Relaxed structures from a DFT study of Mn substituting for Ni at the coincidence interface of NiAl(110) with O-terminated α-quartz SiO2(0001)

They can include metastable forms and reference structures, such as a clean host or a free molecule. Learned potentials proposed many of the starting structures, and made any amorphous part.

A slab (Al92MnNi91O96Si40, net moment 5.4 μB), relaxed in r2SCAN with the first 54 atoms held:
320
Lattice="8.5906 0 0 0 20.2483 0 0 0 36.5" pbc="T T F"
Si 1.721 12.199 15.049
O 2.204 10.683 15.067
Si 1.805 7.101 15.336
Si 5.924 9.851 15.316
Si 1.688 17.089 15.341
Si 6.051 14.707 15.378
Si 6.151 19.43 15.353
Si 1.35 2.234 15.541
Si 5.831 4.633 15.468
O 5.475 0.411 16.125
O 1.165 8.38 16.137
O 6.087 8.532 16.229
O 5.422 11.062 16.289
O 6.557 13.489 16.318
O 2.344 15.921 16.283
O 1.01 3.581 16.354
O 2.326 6.003 16.386
O 5.229 15.69 16.383
O 0.728 17.831 16.438
O 6.41 18.176 16.367
O 6.87 3.853 16.504
Al 2.36 9.73 16.47
O 1.416 0.973 16.603
O 4.889 5.296 16.65
O 1.46 12.817 16.575
Al 8.49 4.444 17.481
Al 3.287 5 17.531
Al 5.874 12.322 17.498
Al 5.809 16.915 17.548
Al 3.006 16.685 17.829
Al 0.069 16.781 17.811
Al 0.117 0.612 17.944
Al 2.833 0.674 17.907
Al 5.644 0.659 17.853
Al 0.334 8.46 17.875
Al 0.188 12.48 17.932
Al 2.891 12.56 17.924
Ni 1.487 14.754 17.912
Al 5.774 8.43 17.958
Ni 4.417 14.513 18.017
Ni 7.367 14.653 18.017
Al 5.869 4.613 18.116
Ni 4.17 10.477 18.078
Ni 1.561 18.764 18.133
Ni 7.201 18.951 18.122
Ni 7.101 2.482 18.219
Ni 1.925 3.15 18.195
Ni 1.363 6.28 18.234
Ni 4.206 18.799 18.171
Ni 4.3 2.659 18.31
Ni 7.466 6.517 18.319
Ni 7.521 10.481 18.267
Ni 2.962 8.428 18.371
Ni 1.549 10.507 18.466
O 3.616 18.62 6.503
O 4.517 12.815 6.596
O 8.094 16.002 6.606
O 0.289 10.15 6.72
O 0.014 0.389 6.845
O 4.613 2.855 6.845
O 8.556 5.293 6.849
O 4.349 7.268 6.87
O 5.253 11.876 7.682
O 0.921 4.362 7.764
O 5.014 16.925 7.785
O 0.915 19.723 7.822
O 5.272 1.83 7.906
O 0.964 9.304 7.916
Si 7.527 16.323 8.05
Si 3.85 18.123 8.015
O 5.219 6.63 8.069
Si 4.05 12.869 8.144
Si 8.335 10.337 8.232
O 6.293 17.476 8.171
Si 8.289 0.368 8.431
Si 4.067 2.82 8.365
Si 8.296 5.2 8.44
Si 3.972 7.626 8.402
O 2.629 12.287 8.579
O 6.916 9.771 8.678
O 6.961 14.954 8.742
O 2.581 17.402 8.699
O 2.621 2.28 8.756
O 7.056 4.423 9.072
O 2.67 7.039 9.105
O 4.365 9.04 9.066
O 0.115 11.643 9.105
O 4.422 14.1 9.108
O 8.554 17.045 9.087
O 4.404 19.229 9.07
O 7.016 19.92 9.058
O 0.129 1.601 9.385
O 4.448 3.979 9.424
O 0.093 6.423 9.421
Si 5.734 9.573 9.749
Si 1.529 12.128 9.747
Si 5.807 14.618 9.796
Si 1.383 17.335 9.763
Si 5.695 19.638 9.929
Si 1.565 2.075 9.953
Si 5.846 4.386 10.131
Si 1.427 6.998 10.13
O 5.403 10.953 10.512
O 1.347 13.518 10.525
O 1.287 18.725 10.611
O 5.352 0.792 10.682
O 1.102 8.477 10.688
O 5.47 15.913 10.691
O 1.328 3.461 10.762
O 5.668 5.838 10.816
O 6.234 8.461 10.814
O 2.007 10.986 10.79
O 6.307 13.432 10.779
O 1.712 16.149 10.814
O 2.147 0.959 10.962
O 6 18.515 11.057
O 6.157 3.275 11.268
O 1.823 5.999 11.357
Si 1.655 9.666 11.635
Si 5.829 12.111 11.555
Si 1.588 14.736 11.551
Si 6.063 7.13 11.69
Si 5.788 17.075 11.747
Si 1.777 19.814 11.688
Si 5.725 1.824 11.849
Si 1.516 4.524 11.953
O 3.014 9.156 12.33
O 2.977 14.538 12.372
O 7.461 6.892 12.469
O 7.064 11.631 12.46
O 4.531 12.422 12.475
O 0.285 14.746 12.534
O 3.07 19.316 12.512
O 7.151 16.768 12.577
O 4.381 2.006 12.743
O 0.517 10.004 12.728
O 4.487 17.106 12.73
O 0.581 20.117 12.729
O 6.929 1.28 12.767
O 0.125 4.592 12.815
O 4.872 7.339 12.763
O 2.749 4.113 12.926
Si 3.886 13.626 13.338
Si 3.948 8.472 13.431
Si 8.174 15.881 13.443
Si 8.121 11.024 13.493
Si 3.876 18.369 13.533
Si 8.121 0.661 13.641
Si 8.047 5.869 13.561
Si 3.683 3.058 13.72
O 0.822 16.733 14.042
O 4.851 9.607 14.132
O 5.101 14.36 14.113
O 5.176 19.108 14.118
O 0.358 12.251 14.18
O 0.23 1.9 14.435
O 0.664 6.548 14.374
O 4.874 3.826 14.5
O 2.901 13.115 14.499
O 6.825 5.526 14.576
O 3.068 7.731 14.569
O 7.354 10.218 14.66
O 7.587 19.859 14.744
O 2.796 2.309 14.84
O 7.402 15.331 14.755
O 2.925 17.975 14.787
Ni 7.177 16.689 19.716
Ni 4.48 12.615 19.768
Ni 7.212 12.615 19.824
Ni 1.524 16.651 19.847
Ni 4.454 16.679 19.778
Ni 7.223 0.533 19.926
Al 0.12 14.621 19.902
Al 2.964 14.636 19.871
Al 5.852 14.645 19.899
Ni 1.517 0.439 19.988
Ni 4.359 0.492 19.993
Al 0.158 2.541 19.963
Ni 7.336 4.528 20.029
Ni 4.303 4.555 20.021
Al 5.813 6.529 20.04
Al 2.988 6.611 20.007
Ni 7.272 8.548 19.996
Al 5.836 10.588 19.981
Ni 1.552 12.59 20.019
Al 0.062 18.699 19.987
Al 5.803 18.743 19.992
Al 5.795 2.544 20.131
Ni 1.556 4.577 20.142
Ni 4.519 8.579 20.126
Al 2.92 18.69 20.057
Al 2.914 2.481 20.179
Al 0.154 6.569 20.218
Ni 1.477 8.592 20.245
Al 0.075 10.595 20.237
Al 3.061 10.556 20.167
Ni 1.546 14.634 21.887
Ni 7.241 14.644 21.919
Ni 4.418 14.657 21.889
Al 0.067 16.656 21.898
Al 2.979 16.655 21.903
Al 5.837 16.674 21.909
Al 0.08 0.476 22.004
Al 5.825 0.476 22.019
Ni 7.282 2.497 22.029
Ni 4.41 6.539 22.048
Al 0.077 12.638 22.01
Al 3.021 12.633 21.991
Al 5.821 12.634 21.952
Ni 1.489 18.68 22.014
Ni 4.405 18.679 21.996
Ni 7.248 18.7 22.016
Al 2.947 0.463 22.051
Ni 1.483 2.502 22.093
Ni 4.392 2.5 22.096
Al 0.098 4.528 22.119
Al 2.966 4.531 22.126
Al 5.832 4.521 22.076
Ni 7.232 6.526 22.099
Ni 1.581 6.558 22.139
Al 2.998 8.569 22.129
Al 5.864 8.561 22.104
Ni 1.569 10.608 22.131
Ni 4.456 10.595 22.109
Ni 7.202 10.619 22.111
Al 0.074 8.571 22.157
Al 0.104 14.643 23.944
Al 2.972 14.647 23.942
Ni 1.538 16.666 23.906
Ni 1.561 12.611 24.017
Ni 7.217 12.627 24.039
Al 5.819 14.656 23.956
Ni 4.407 16.685 23.973
Ni 7.236 16.67 23.997
Al 0.098 18.697 24.022
Al 2.952 18.701 24.004
Al 5.823 18.693 24.026
Ni 1.512 0.495 24.051
Ni 4.412 0.481 24.051
Ni 7.253 0.474 24.052
Al 0.083 2.512 24.108
Al 2.959 2.504 24.098
Al 5.846 2.493 24.104
Ni 1.515 4.541 24.145
Ni 4.43 4.502 24.136
Al 3.001 6.542 24.131
Al 5.82 6.541 24.142
Al 0.092 6.551 24.141
Ni 4.419 8.567 24.125
Al 0.095 10.602 24.095
Al 2.985 10.598 24.101
Al 5.834 10.606 24.126
Ni 4.419 12.618 24.089
Ni 7.247 4.533 24.173
Ni 1.534 8.577 24.157
Ni 7.26 8.572 24.158
Ni 4.354 14.682 25.949
Ni 7.286 14.67 25.945
Al 0.179 16.659 25.925
Al 2.966 0.48 26.04
Al 0.092 12.629 25.986
Ni 1.545 14.62 25.968
Al 2.917 16.671 25.961
Ni 4.342 18.691 26.003
Ni 7.294 18.654 26.019
Al 5.835 0.412 26.097
Al 0.106 0.471 26.063
Ni 1.533 2.497 26.102
Ni 4.42 2.487 26.129
Ni 7.255 2.487 26.129
Al 2.957 4.507 26.117
Ni 1.591 6.554 26.098
Al 2.985 8.587 26.127
Al 5.807 8.587 26.144
Ni 1.528 10.604 26.098
Ni 4.401 10.615 26.088
Ni 7.264 10.609 26.102
Al 2.994 12.625 26.1
Al 5.788 16.659 26.086
Ni 1.542 18.71 26.053
Al 0.091 4.548 26.201
Al 5.841 4.525 26.223
Ni 4.39 6.545 26.189
Ni 7.209 6.562 26.162
Al 0.109 8.548 26.191
Al 5.778 12.706 26.199
Ni 1.476 12.646 27.919
Ni 7.35 12.62 27.935
Ni 4.193 16.575 27.945
Ni 7.459 16.655 27.851
Ni 1.599 0.414 27.973
Ni 4.371 0.459 28.019
Ni 7.266 0.479 28.023
Ni 0.166 6.542 28.049
Ni 5.875 14.749 27.953
Ni 1.494 16.677 28.031
Ni 5.793 18.524 27.959
Ni 1.554 4.453 28.077
Ni 4.29 4.561 28.114
Ni 1.604 8.685 28.103
Ni 4.358 8.7 28.072
Ni 7.229 8.656 28.089
Al 0.075 14.596 28.059
Al 2.985 14.567 28.075
Al 0.067 18.762 28.092
Al 0.179 2.376 28.213
Al 2.98 2.46 28.227
Al 5.827 2.472 28.218
Al 0.106 10.66 28.217
Al 2.963 10.723 28.164
Al 5.845 10.66 28.153
Al 3.045 18.661 28.164
Al 2.858 6.591 28.261
Al 5.803 6.696 28.269
Mn 7.473 4.624 28.62
Al 5.868 16.718 29.575
Al 5.832 19.947 29.715
Al 0.101 8.004 29.779
Al 8.588 16.682 29.95
Al 5.364 4.579 30.108

A slab (Al92MnNi91O96Si40, net moment 5.9 μB), relaxed in r2SCAN with the first 54 atoms held:
320
Lattice="8.5906 0 0 0 20.2483 0 0 0 36.5" pbc="T T F"
Si 1.721 12.199 15.049
O 2.204 10.683 15.067
Si 1.805 7.101 15.336
Si 5.924 9.851 15.316
Si 1.688 17.089 15.341
Si 6.051 14.707 15.378
Si 6.151 19.43 15.353
Si 1.35 2.234 15.541
Si 5.831 4.633 15.468
O 5.475 0.411 16.125
O 1.165 8.38 16.137
O 6.087 8.532 16.229
O 5.422 11.062 16.289
O 6.557 13.489 16.318
O 2.344 15.921 16.283
O 1.01 3.581 16.354
O 2.326 6.003 16.386
O 5.229 15.69 16.383
O 0.728 17.831 16.438
O 6.41 18.176 16.367
O 6.87 3.853 16.504
Al 2.36 9.73 16.47
O 1.416 0.973 16.603
O 4.889 5.296 16.65
O 1.46 12.817 16.575
Al 8.49 4.444 17.481
Al 3.287 5 17.531
Al 5.874 12.322 17.498
Al 5.809 16.915 17.548
Al 3.006 16.685 17.829
Al 0.069 16.781 17.811
Al 0.117 0.612 17.944
Al 2.833 0.674 17.907
Al 5.644 0.659 17.853
Al 0.334 8.46 17.875
Al 0.188 12.48 17.932
Al 2.891 12.56 17.924
Ni 1.487 14.754 17.912
Al 5.774 8.43 17.958
Ni 4.417 14.513 18.017
Ni 7.367 14.653 18.017
Al 5.869 4.613 18.116
Ni 4.17 10.477 18.078
Ni 1.561 18.764 18.133
Ni 7.201 18.951 18.122
Ni 7.101 2.482 18.219
Ni 1.925 3.15 18.195
Ni 1.363 6.28 18.234
Ni 4.206 18.799 18.171
Ni 4.3 2.659 18.31
Ni 7.466 6.517 18.319
Ni 7.521 10.481 18.267
Ni 2.962 8.428 18.371
Ni 1.549 10.507 18.466
O 3.62 18.618 6.503
O 4.514 12.817 6.594
O 8.093 16.005 6.605
O 0.291 10.147 6.721
O 0.008 0.394 6.843
O 4.613 2.855 6.845
O 8.557 5.292 6.85
O 4.348 7.27 6.87
O 5.251 11.876 7.678
O 0.922 4.362 7.766
O 5.014 16.924 7.787
O 0.912 19.724 7.816
O 5.273 1.83 7.907
O 0.965 9.303 7.919
Si 7.527 16.323 8.049
Si 3.85 18.122 8.016
O 5.217 6.63 8.069
Si 4.05 12.869 8.143
Si 8.335 10.336 8.232
O 6.293 17.476 8.17
Si 8.288 0.369 8.429
Si 4.067 2.82 8.366
Si 8.297 5.2 8.441
Si 3.971 7.627 8.402
O 2.628 12.287 8.579
O 6.916 9.771 8.678
O 6.962 14.954 8.742
O 2.58 17.402 8.698
O 2.621 2.279 8.757
O 7.056 4.423 9.072
O 2.669 7.04 9.105
O 4.365 9.041 9.066
O 0.115 11.643 9.105
O 4.423 14.099 9.107
O 8.554 17.044 9.089
O 4.404 19.228 9.07
O 7.016 19.92 9.058
O 0.129 1.6 9.385
O 4.447 3.979 9.424
O 0.093 6.423 9.422
Si 5.734 9.573 9.749
Si 1.529 12.128 9.747
Si 5.807 14.618 9.795
Si 1.383 17.335 9.763
Si 5.695 19.638 9.929
Si 1.565 2.074 9.953
Si 5.846 4.386 10.131
Si 1.427 6.998 10.13
O 5.404 10.953 10.512
O 1.347 13.518 10.525
O 1.287 18.725 10.611
O 5.352 0.792 10.682
O 1.102 8.476 10.688
O 5.47 15.913 10.69
O 1.328 3.46 10.763
O 5.669 5.838 10.816
O 6.234 8.461 10.814
O 2.007 10.986 10.79
O 6.307 13.432 10.78
O 1.713 16.149 10.814
O 2.147 0.958 10.963
O 6 18.515 11.058
O 6.157 3.275 11.268
O 1.823 5.999 11.357
Si 1.655 9.666 11.636
Si 5.829 12.111 11.555
Si 1.589 14.736 11.551
Si 6.063 7.13 11.69
Si 5.788 17.074 11.746
Si 1.777 19.813 11.689
Si 5.725 1.824 11.849
Si 1.516 4.524 11.953
O 3.014 9.156 12.33
O 2.978 14.537 12.372
O 7.461 6.893 12.469
O 7.064 11.631 12.46
O 4.531 12.422 12.476
O 0.285 14.746 12.534
O 3.07 19.315 12.512
O 7.151 16.767 12.577
O 4.381 2.006 12.743
O 0.518 10.003 12.728
O 4.487 17.106 12.73
O 0.581 20.116 12.73
O 6.929 1.28 12.767
O 0.125 4.592 12.815
O 4.872 7.338 12.763
O 2.749 4.113 12.926
Si 3.886 13.626 13.338
Si 3.948 8.472 13.431
Si 8.174 15.881 13.443
Si 8.122 11.023 13.493
Si 3.876 18.369 13.533
Si 8.121 0.66 13.641
Si 8.047 5.869 13.561
Si 3.683 3.058 13.72
O 0.822 16.733 14.042
O 4.851 9.607 14.132
O 5.101 14.36 14.114
O 5.176 19.108 14.118
O 0.358 12.251 14.18
O 0.23 1.9 14.435
O 0.664 6.548 14.374
O 4.874 3.826 14.5
O 2.901 13.115 14.499
O 6.825 5.526 14.576
O 3.068 7.731 14.57
O 7.354 10.218 14.66
O 7.587 19.859 14.744
O 2.796 2.309 14.84
O 7.402 15.331 14.755
O 2.925 17.975 14.787
Ni 7.176 16.69 19.72
Ni 4.483 12.616 19.763
Ni 7.214 12.614 19.83
Ni 1.525 16.653 19.847
Ni 4.454 16.676 19.778
Ni 7.222 0.533 19.93
Al 0.121 14.62 19.902
Al 2.963 14.635 19.87
Al 5.852 14.644 19.898
Ni 1.516 0.436 19.989
Ni 4.361 0.494 19.998
Al 0.158 2.538 19.963
Ni 7.343 4.529 20.021
Ni 4.297 4.554 20.01
Al 5.812 6.529 20.037
Al 2.988 6.612 20.004
Ni 7.273 8.547 19.999
Al 5.835 10.588 19.983
Ni 1.552 12.589 20.021
Al 0.062 18.699 19.984
Al 5.8 18.744 19.991
Al 5.796 2.543 20.131
Ni 1.553 4.577 20.136
Ni 4.518 8.578 20.126
Al 2.921 18.69 20.057
Al 2.912 2.478 20.178
Al 0.159 6.573 20.216
Ni 1.48 8.596 20.248
Al 0.075 10.595 20.238
Al 3.064 10.559 20.169
Ni 1.545 14.635 21.885
Ni 7.241 14.643 21.916
Ni 4.417 14.657 21.891
Al 0.067 16.653 21.897
Al 2.978 16.655 21.902
Al 5.834 16.673 21.909
Al 0.077 0.473 22.007
Al 5.824 0.475 22.027
Ni 7.286 2.5 22.035
Ni 4.405 6.533 22.038
Al 0.079 12.637 22.016
Al 3.018 12.634 21.994
Al 5.82 12.634 21.954
Ni 1.487 18.676 22.01
Ni 4.405 18.68 22
Ni 7.244 18.69 22.005
Al 2.947 0.459 22.053
Ni 1.484 2.494 22.095
Ni 4.386 2.495 22.092
Al 0.109 4.528 22.111
Al 2.957 4.528 22.113
Al 5.832 4.519 22.059
Ni 7.236 6.527 22.091
Ni 1.587 6.563 22.139
Al 3.005 8.571 22.132
Al 5.859 8.562 22.104
Ni 1.574 10.609 22.133
Ni 4.454 10.597 22.119
Ni 7.2 10.622 22.108
Al 0.076 8.573 22.161
Al 0.104 14.642 23.946
Al 2.969 14.647 23.94
Ni 1.535 16.666 23.906
Ni 1.509 0.492 24.049
Ni 1.562 12.604 24.03
Ni 7.218 12.624 24.049
Al 5.822 14.658 23.955
Ni 4.405 16.687 23.97
Ni 7.234 16.671 23.994
Al 0.092 18.699 24.015
Al 2.947 18.702 24.005
Al 5.823 18.698 24.029
Ni 4.404 0.48 24.07
Ni 7.25 0.482 24.058
Al 0.088 2.52 24.117
Al 2.951 2.498 24.106
Al 5.843 2.49 24.1
Ni 4.41 4.49 24.084
Ni 7.262 4.534 24.132
Al 3.021 6.546 24.134
Al 5.796 6.539 24.115
Al 0.101 6.55 24.14
Ni 4.421 8.58 24.146
Ni 7.247 8.564 24.148
Al 0.093 10.597 24.095
Al 2.987 10.601 24.112
Al 5.838 10.609 24.133
Ni 4.419 12.626 24.084
Ni 1.526 4.542 24.152
Ni 1.55 8.577 24.155
Ni 4.355 14.689 25.942
Ni 7.282 14.677 25.947
Al 0.176 16.66 25.923
Al 0.103 0.488 26.05
Al 0.094 12.639 25.995
Ni 1.55 14.626 25.968
Al 2.913 16.678 25.958
Ni 1.529 18.716 26.047
Ni 4.328 18.695 26.004
Ni 7.3 18.663 26.019
Al 5.839 0.411 26.112
Al 2.946 0.482 26.065
Ni 1.526 2.533 26.136
Ni 4.409 2.466 26.128
Ni 7.258 2.513 26.14
Al 3.01 4.508 26.12
Al 5.798 4.511 26.118
Ni 1.643 6.544 26.082
Ni 7.157 6.543 26.078
Ni 1.518 10.606 26.105
Ni 4.409 10.612 26.104
Ni 7.271 10.617 26.111
Al 3 12.626 26.104
Al 5.784 16.669 26.08
Al 0.098 4.571 26.224
Al 0.102 8.539 26.157
Al 2.987 8.601 26.156
Al 5.823 8.598 26.165
Al 5.777 12.711 26.197
Ni 4.403 6.562 26.254
Ni 7.449 16.653 27.847
Ni 0.104 6.544 27.915
Ni 1.493 12.671 27.918
Ni 7.337 12.655 27.937
Ni 4.186 16.602 27.941
Ni 5.792 18.531 27.945
Ni 1.518 0.432 27.978
Ni 4.38 0.441 28.044
Ni 7.317 0.482 28.03
Ni 5.859 14.765 27.952
Ni 1.491 16.68 28.031
Ni 1.699 4.483 28.135
Ni 7.103 4.497 28.137
Ni 1.511 8.745 28.096
Ni 4.394 8.676 28.11
Ni 7.303 8.738 28.106
Al 0.082 14.608 28.055
Al 3.001 14.583 28.073
Al 0.061 18.744 28.097
Al 2.934 2.382 28.24
Al 5.858 2.41 28.226
Al 0.113 2.49 28.237
Al 2.96 10.709 28.166
Al 5.85 10.679 28.163
Al 3.013 18.682 28.158
Al 2.761 6.721 28.284
Al 6.031 6.726 28.283
Al 0.111 10.728 28.258
Mn 4.396 4.618 28.454
Al 5.863 16.741 29.576
Al 5.904 19.926 29.716
Al 0.115 5.149 29.768
Al 0.122 7.886 29.804
Al 8.577 16.675 29.953

A slab (Al92MnNi91O96Si40, net moment 6.9 μB), relaxed in r2SCAN with the first 54 atoms held:
320
Lattice="8.5906 0 0 0 20.2483 0 0 0 36.5" pbc="T T F"
Si 1.721 12.199 15.049
O 2.204 10.683 15.067
Si 1.805 7.101 15.336
Si 5.924 9.851 15.316
Si 1.688 17.089 15.341
Si 6.051 14.707 15.378
Si 6.151 19.43 15.353
Si 1.35 2.234 15.541
Si 5.831 4.633 15.468
O 5.475 0.411 16.125
O 1.165 8.38 16.137
O 6.087 8.532 16.229
O 5.422 11.062 16.289
O 6.557 13.489 16.318
O 2.344 15.921 16.283
O 1.01 3.581 16.354
O 2.326 6.003 16.386
O 5.229 15.69 16.383
O 0.728 17.831 16.438
O 6.41 18.176 16.367
O 6.87 3.853 16.504
Al 2.36 9.73 16.47
O 1.416 0.973 16.603
O 4.889 5.296 16.65
O 1.46 12.817 16.575
Al 8.49 4.444 17.481
Al 3.287 5 17.531
Al 5.874 12.322 17.498
Al 5.809 16.915 17.548
Al 3.006 16.685 17.829
Al 0.069 16.781 17.811
Al 0.117 0.612 17.944
Al 2.833 0.674 17.907
Al 5.644 0.659 17.853
Al 0.334 8.46 17.875
Al 0.188 12.48 17.932
Al 2.891 12.56 17.924
Ni 1.487 14.754 17.912
Al 5.774 8.43 17.958
Ni 4.417 14.513 18.017
Ni 7.367 14.653 18.017
Al 5.869 4.613 18.116
Ni 4.17 10.477 18.078
Ni 1.561 18.764 18.133
Ni 7.201 18.951 18.122
Ni 7.101 2.482 18.219
Ni 1.925 3.15 18.195
Ni 1.363 6.28 18.234
Ni 4.206 18.799 18.171
Ni 4.3 2.659 18.31
Ni 7.466 6.517 18.319
Ni 7.521 10.481 18.267
Ni 2.962 8.428 18.371
Ni 1.549 10.507 18.466
O 3.613 18.621 6.504
O 4.512 12.82 6.593
O 8.094 16.008 6.605
O 0.29 10.149 6.721
O 0.012 0.392 6.844
O 4.612 2.855 6.845
O 8.556 5.292 6.849
O 4.348 7.27 6.87
O 5.25 11.877 7.675
O 0.922 4.362 7.765
O 5.013 16.926 7.784
O 0.913 19.723 7.819
O 5.272 1.83 7.906
O 0.965 9.303 7.918
Si 7.526 16.324 8.05
Si 3.848 18.123 8.016
O 5.217 6.63 8.068
Si 4.049 12.87 8.142
Si 8.335 10.337 8.232
O 6.292 17.477 8.171
Si 8.288 0.368 8.43
Si 4.066 2.82 8.365
Si 8.296 5.2 8.44
Si 3.971 7.627 8.402
O 2.628 12.287 8.579
O 6.916 9.771 8.678
O 6.961 14.954 8.741
O 2.58 17.401 8.699
O 2.62 2.279 8.757
O 7.056 4.423 9.072
O 2.669 7.04 9.105
O 4.365 9.041 9.066
O 0.115 11.643 9.106
O 4.423 14.1 9.107
O 8.552 17.044 9.09
O 4.403 19.228 9.071
O 7.015 19.92 9.057
O 0.129 1.6 9.386
O 4.447 3.979 9.425
O 0.093 6.423 9.422
Si 5.734 9.573 9.749
Si 1.528 12.128 9.747
Si 5.807 14.618 9.795
Si 1.382 17.335 9.763
Si 5.695 19.638 9.929
Si 1.565 2.074 9.953
Si 5.846 4.386 10.13
Si 1.427 6.998 10.13
O 5.404 10.953 10.513
O 1.347 13.518 10.525
O 1.287 18.725 10.611
O 5.352 0.792 10.682
O 1.101 8.477 10.688
O 5.471 15.913 10.69
O 1.327 3.461 10.763
O 5.668 5.838 10.816
O 6.234 8.461 10.814
O 2.007 10.986 10.79
O 6.307 13.432 10.779
O 1.711 16.149 10.816
O 2.147 0.959 10.963
O 6 18.515 11.058
O 6.157 3.274 11.268
O 1.823 5.999 11.357
Si 1.655 9.666 11.635
Si 5.829 12.111 11.555
Si 1.588 14.736 11.552
Si 6.063 7.129 11.69
Si 5.788 17.074 11.746
Si 1.778 19.813 11.689
Si 5.725 1.824 11.849
Si 1.515 4.524 11.954
O 3.014 9.156 12.33
O 2.977 14.537 12.372
O 7.461 6.893 12.469
O 7.064 11.632 12.46
O 4.531 12.422 12.475
O 0.285 14.746 12.535
O 3.071 19.315 12.512
O 7.151 16.767 12.577
O 4.382 2.006 12.743
O 0.517 10.004 12.728
O 4.488 17.105 12.73
O 0.581 20.116 12.73
O 6.929 1.279 12.767
O 0.125 4.592 12.815
O 4.872 7.339 12.763
O 2.749 4.113 12.926
Si 3.886 13.626 13.338
Si 3.948 8.472 13.431
Si 8.174 15.881 13.444
Si 8.122 11.024 13.493
Si 3.876 18.368 13.533
Si 8.121 0.66 13.641
Si 8.047 5.869 13.562
Si 3.683 3.058 13.72
O 0.822 16.733 14.042
O 4.851 9.607 14.132
O 5.101 14.361 14.114
O 5.176 19.107 14.118
O 0.358 12.251 14.18
O 0.23 1.9 14.435
O 0.664 6.549 14.374
O 4.873 3.826 14.5
O 2.901 13.115 14.499
O 6.825 5.527 14.576
O 3.068 7.731 14.569
O 7.354 10.218 14.66
O 7.588 19.859 14.745
O 2.796 2.309 14.84
O 7.402 15.331 14.755
O 2.925 17.975 14.787
Ni 7.176 16.691 19.723
Ni 4.482 12.615 19.768
Ni 7.213 12.614 19.827
Ni 1.524 16.649 19.85
Ni 4.453 16.679 19.78
Ni 7.221 0.532 19.925
Al 0.119 14.621 19.906
Al 2.966 14.637 19.876
Al 5.85 14.646 19.905
Ni 1.517 0.44 19.985
Ni 4.357 0.492 19.991
Al 0.158 2.541 19.96
Ni 7.337 4.528 20.026
Ni 4.301 4.556 20.02
Al 5.814 6.529 20.042
Al 2.99 6.612 20.007
Ni 7.273 8.548 19.994
Al 5.837 10.588 19.979
Ni 1.554 12.593 20.017
Al 0.064 18.698 19.985
Al 5.799 18.743 19.991
Al 5.795 2.545 20.13
Ni 1.557 4.578 20.139
Ni 4.521 8.579 20.125
Al 2.917 18.687 20.057
Al 2.914 2.481 20.176
Al 0.155 6.57 20.218
Ni 1.479 8.593 20.245
Al 0.078 10.596 20.236
Al 3.062 10.557 20.166
Ni 1.546 14.633 21.891
Ni 7.241 14.648 21.932
Ni 4.416 14.662 21.907
Al 0.073 16.653 21.905
Al 2.966 16.654 21.914
Al 5.831 16.676 21.915
Al 0.079 0.475 21.998
Al 2.942 0.461 22.047
Al 5.82 0.475 22.017
Ni 7.282 2.496 22.028
Al 0.083 12.641 22.011
Al 3.021 12.636 21.991
Al 5.82 12.638 21.953
Ni 1.486 18.678 22.015
Ni 4.396 18.68 21.995
Ni 7.248 18.696 22.003
Ni 1.483 2.5 22.085
Ni 4.387 2.499 22.092
Al 0.103 4.529 22.117
Al 2.965 4.533 22.123
Al 5.83 4.521 22.073
Ni 4.409 6.542 22.054
Ni 7.233 6.526 22.101
Ni 1.588 6.558 22.138
Al 3 8.57 22.129
Al 5.867 8.562 22.103
Ni 1.576 10.61 22.128
Ni 4.458 10.596 22.104
Ni 7.204 10.624 22.103
Al 0.078 8.572 22.154
Ni 1.527 16.655 23.948
Ni 1.505 0.497 24.047
Ni 4.396 0.477 24.044
Ni 7.253 0.476 24.037
Ni 1.574 12.616 24.019
Ni 7.224 12.634 24.029
Al 0.1 14.643 23.96
Al 2.972 14.65 23.962
Al 5.817 14.662 23.968
Ni 4.385 16.688 23.974
Ni 7.248 16.669 23.993
Al 0.102 18.694 24.017
Al 2.93 18.697 24.006
Al 5.817 18.699 24.016
Al 0.085 2.517 24.1
Al 2.951 2.505 24.093
Al 5.839 2.491 24.094
Ni 4.417 4.502 24.136
Al 2.998 6.545 24.145
Al 5.821 6.542 24.138
Al 0.104 6.55 24.131
Ni 4.418 8.568 24.124
Al 0.104 10.605 24.087
Al 2.989 10.601 24.101
Al 5.84 10.602 24.12
Ni 4.413 12.625 24.085
Ni 1.53 4.547 24.151
Ni 7.251 4.532 24.164
Ni 1.541 8.578 24.16
Ni 7.269 8.575 24.152
Al 0.111 12.634 25.97
Ni 1.54 14.634 25.973
Ni 4.389 14.683 25.988
Ni 7.24 14.658 25.993
Al 0.137 16.654 25.982
Al 2.927 16.671 26.021
Al 5.785 16.705 26.028
Ni 4.298 18.705 25.979
Ni 7.319 18.682 25.982
Al 5.827 0.419 26.085
Al 0.104 0.489 26.056
Al 2.938 0.486 26.051
Ni 1.529 2.514 26.101
Ni 4.398 2.482 26.11
Ni 7.253 2.503 26.112
Al 2.978 4.517 26.148
Ni 1.576 6.557 26.131
Ni 7.241 6.554 26.136
Al 2.992 8.582 26.136
Al 5.822 8.586 26.136
Ni 1.535 10.6 26.1
Ni 4.399 10.599 26.082
Ni 7.293 10.589 26.095
Al 3.014 12.634 26.131
Al 5.807 12.638 26.146
Ni 1.521 18.702 26.086
Al 5.818 4.525 26.182
Al 0.106 4.552 26.186
Ni 4.402 6.555 26.2
Al 0.114 8.539 26.187
Ni 1.474 12.631 27.922
Ni 7.394 12.58 27.914
Ni 7.305 16.621 27.903
Ni 5.794 18.625 27.861
Ni 1.551 0.46 27.991
Ni 4.355 0.492 28.013
Ni 7.28 0.526 28.01
Ni 4.344 16.588 28
Ni 1.571 4.484 28.068
Ni 0.119 6.477 28.101
Ni 1.588 8.623 28.093
Ni 4.398 8.671 28.069
Ni 7.237 8.66 28.085
Al 0.102 14.602 28.082
Al 2.902 14.654 28.084
Ni 1.455 16.731 28.069
Al 0.007 18.773 28.105
Al 0.116 2.482 28.22
Al 2.965 2.489 28.232
Al 5.815 2.466 28.17
Ni 7.248 4.496 28.153
Ni 4.367 4.575 28.168
Al 5.906 6.654 28.225
Al 0.139 10.628 28.226
Al 2.964 10.671 28.16
Al 5.849 10.677 28.153
Mn 5.822 14.559 28.199
Al 3.046 18.68 28.157
Al 2.891 6.582 28.275
Al 5.855 19.975 29.713
Al 0.097 8 29.787
Al 5.894 17.215 29.771
Al 8.532 16.71 29.949
Al 5.827 4.557 30.001
